Relaxed structures: Mn2Co3Ga

One point defect at a time was put into Mn2Co3Ga: Mn-on-Co antisite (next to 3 Ga and 5 Mn); Co-on-Ga antisite. The perfect cell has 36 atoms. Its lattice was held, and the atoms relaxed.

Mn2Co3Ga (P-3m1), spin-polarized, relaxed in r2SCAN:
{"group": "P-3m1", "cell": {"a": 4.011, "c": 9.859}, "sites": [["Co", "2c", 0, 0, 0.248], ["Co", "2d", "1/3", "2/3", 0.4175], ["Co", "2d", "1/3", "2/3", 0.9183], ["Ga", "2d", "1/3", "2/3", 0.6667], ["Mn", "1a", 0, 0, 0], ["Mn", "1b", 0, 0, 0.5], ["Mn", "2d", "1/3", "2/3", 0.168]]}

A neutral Mn-on-Co antisite (next to 3 Ga and 5 Mn) in Mn2Co3Ga (P-3m1), 36-atom cell, spin-polarized, relaxed in PBEsol (doubtful):
{"group": "P31m", "cell": {"a": 6.886, "c": 9.762}, "sites": [["Co", "1a", 0, 0, 0.2467], ["Co", "2b", "1/3", "2/3", 0.2459], ["Co", "2b", "1/3", "2/3", 0.7552], ["Co", "3c", 0, 0.3292, 0.5832], ["Co", "3c", 0, 0.3339, 0.0793], ["Co", "3c", 0, 0.6663, 0.4174], ["Co", "3c", 0, 0.6664, 0.9195], ["Ga", "3c", 0, 0.3335, 0.3327], ["Ga", "3c", 0, 0.6592, 0.6654], ["Mn", "1a", 0, 0, 0.0023], ["Mn", "1a", 0, 0, 0.4991], ["Mn", "1a", 0, 0, 0.759], ["Mn", "2b", "1/3", "2/3", 0.0002], ["Mn", "2b", "1/3", "2/3", 0.4997], ["Mn", "3c", 0, 0.3309, 0.8319], ["Mn", "3c", 0, 0.6668, 0.1676]]}

A neutral Mn-on-Co antisite (next to 3 Ga and 5 Mn) in Mn2Co3Ga (P-3m1), 36-atom cell, spin-polarized, relaxed in r2SCAN:
{"group": "P31m", "cell": {"a": 6.947, "c": 9.859}, "sites": [["Co", "1a", 0, 0, 0.2464], ["Co", "2b", "1/3", "2/3", 0.2487], ["Co", "2b", "1/3", "2/3", 0.7529], ["Co", "3c", 0, 0.3237, 0.584], ["Co", "3c", 0, 0.3336, 0.0832], ["Co", "3c", 0, 0.6661, 0.4169], ["Co", "3c", 0, 0.6717, 0.9177], ["Ga", "3c", 0, 0.3338, 0.3338], ["Ga", "3c", 0, 0.6544, 0.6641], ["Mn", "1a", 0, 0, 0.0032], ["Mn", "1a", 0, 0, 0.4878], ["Mn", "1a", 0, 0, 0.742], ["Mn", "2b", "1/3", "2/3", 0.0018], ["Mn", "2b", "1/3", "2/3", 0.5002], ["Mn", "3c", 0, 0.3418, 0.8364], ["Mn", "3c", 0, 0.6661, 0.1684]]}

A neutral Co-on-Ga antisite in Mn2Co3Ga (P-3m1), 36-atom cell, spin-polarized, relaxed in PBEsol:
{"group": "P31m", "cell": {"a": 6.886, "c": 9.762}, "sites": [["Co", "1a", 0, 0, 0.0844], ["Co", "1a", 0, 0, 0.3317], ["Co", "1a", 0, 0, 0.5759], ["Co", "2b", "1/3", "2/3", 0.081], ["Co", "2b", "1/3", "2/3", 0.5827], ["Co", "3c", 0, 0.3254, 0.4149], ["Co", "3c", 0, 0.333, 0.9199], ["Co", "3c", 0, 0.6667, 0.7546], ["Co", "3c", 0, 0.6738, 0.2483], ["Ga", "2b", "1/3", "2/3", 0.3335], ["Ga", "3c", 0, 0.3327, 0.6666], ["Mn", "1a", 0, 0, 0.8314], ["Mn", "2b", "1/3", "2/3", 0.8321], ["Mn", "3c", 0, 0.3357, 0.1673], ["Mn", "3c", 0, 0.6644, 0.5008], ["Mn", "3c", 0, 0.6669, 0.0003]]}

A neutral Co-on-Ga antisite in Mn2Co3Ga (P-3m1), 36-atom cell, spin-polarized, relaxed in r2SCAN:
{"group": "P31m", "cell": {"a": 6.947, "c": 9.859}, "sites": [["Co", "1a", 0, 0, 0.0875], ["Co", "1a", 0, 0, 0.333], ["Co", "1a", 0, 0, 0.5756], ["Co", "2b", "1/3", "2/3", 0.0817], ["Co", "2b", "1/3", "2/3", 0.583], ["Co", "3c", 0, 0.3255, 0.4147], ["Co", "3c", 0, 0.3332, 0.9184], ["Co", "3c", 0, 0.6665, 0.7524], ["Co", "3c", 0, 0.6758, 0.2507], ["Ga", "2b", "1/3", "2/3", 0.3335], ["Ga", "3c", 0, 0.3325, 0.6664], ["Mn", "1a", 0, 0, 0.8317], ["Mn", "2b", "1/3", "2/3", 0.8323], ["Mn", "3c", 0, 0.3379, 0.1668], ["Mn", "3c", 0, 0.6632, 0.501], ["Mn", "3c", 0, 0.6677, 0]]}
